Relaxed structures: YOI on ZrSeS

In the stack, the two sheets are strained by up to about 3% to share a cell.

The stack (I24O24S15Se15Y24Zr15), relaxed in r2SCAN+rVV10:
117
Lattice="11.1465 0 0 -5.5733 16.4038 0 0 0 26.5795" pbc="T T F"
Se -0.001 2.182 7.007
Se 3.717 2.181 7.006
Se 7.431 2.182 7.009
Se 1.858 5.463 7.005
Se 5.575 5.463 7.008
Se 9.288 5.462 7.009
Se -0.001 8.744 7.007
Se 3.717 8.744 7.007
Se 7.431 8.742 7.009
Se -1.857 12.023 7.008
Se 1.858 12.025 7.007
Se 5.573 12.024 7.008
Se -3.716 15.303 7.006
Se 0.001 15.305 7.008
Se 3.715 15.305 7.008
Zr 1.858 3.279 8.616
Zr 5.573 3.277 8.62
Zr 9.289 3.277 8.62
Zr 0.001 6.559 8.618
Zr 3.715 6.56 8.618
Zr 7.431 6.558 8.621
Zr -1.857 9.839 8.62
Zr 1.858 9.841 8.619
Zr 5.572 9.839 8.62
Zr -3.716 13.12 8.619
Zr 0 13.12 8.62
Zr 3.715 13.12 8.621
Zr -5.573 16.4 8.618
Zr -1.858 16.401 8.618
Zr 1.858 16.401 8.622
S 1.859 1.098 9.984
S 5.571 1.102 10.003
S 9.291 1.102 10.006
S 0.005 4.383 9.994
S 3.711 4.383 9.989
S 7.431 4.382 10.009
S -1.856 7.662 10.004
S 1.859 7.667 9.988
S 5.571 7.663 10.003
S -3.715 10.939 10
S 0.002 10.947 9.999
S 3.714 10.948 9.998
S -1.86 14.222 9.995
S 1.858 14.228 10.005
S 5.575 14.223 9.997
I 1.702 1.542 13.598
I 7.278 1.538 13.582
I -1.089 4.271 13.589
I 4.496 4.27 13.594
I 1.702 6.998 13.595
I 7.278 7.005 13.582
I -1.085 9.737 13.583
I 4.492 9.735 13.584
I -3.87 12.478 13.583
I 1.704 12.469 13.58
I -1.079 15.211 13.586
I 4.486 15.209 13.583
Y 4.491 1.537 15.491
Y 10.062 1.537 15.49
Y 1.703 4.271 15.492
Y 7.277 4.271 15.49
Y -1.084 7.005 15.49
Y 4.491 7.005 15.491
Y 1.703 9.739 15.49
Y 7.277 9.738 15.49
Y -1.083 12.473 15.49
Y 4.49 12.473 15.49
Y -3.87 15.206 15.491
Y 1.704 15.207 15.49
O 0.309 0.17 16.585
O 3.096 0.17 16.585
O 5.883 0.17 16.586
O 8.669 0.17 16.585
O 0.309 2.904 16.586
O 3.097 2.904 16.586
O 5.883 2.904 16.586
O 8.669 2.904 16.586
O 0.309 5.638 16.586
O 3.097 5.638 16.586
O 5.883 5.639 16.586
O 8.669 5.639 16.586
O -2.477 8.372 16.586
O 0.31 8.373 16.585
O 3.096 8.373 16.585
O 5.883 8.372 16.585
O -2.477 11.106 16.585
O 0.31 11.106 16.585
O 3.096 11.106 16.585
O 5.883 11.106 16.585
O -2.477 13.84 16.585
O 0.31 13.84 16.585
O 3.096 13.84 16.585
O 5.883 13.84 16.585
Y 1.703 1.537 17.68
Y 7.277 1.537 17.681
Y -1.083 4.271 17.681
Y 4.49 4.271 17.68
Y 1.703 7.005 17.68
Y 7.277 7.004 17.681
Y -1.083 9.739 17.681
Y 4.49 9.739 17.68
Y -3.87 12.473 17.68
Y 1.703 12.473 17.681
Y -1.083 15.207 17.68
Y 4.49 15.207 17.681
I 4.49 1.537 19.583
I 10.063 1.537 19.583
I 1.704 4.271 19.583
I 7.277 4.271 19.583
I -1.083 7.005 19.583
I 4.49 7.005 19.583
I 1.704 9.739 19.583
I 7.277 9.739 19.583
I -1.083 12.473 19.583
I 4.49 12.473 19.583
I -3.87 15.207 19.583
I 1.704 15.206 19.583
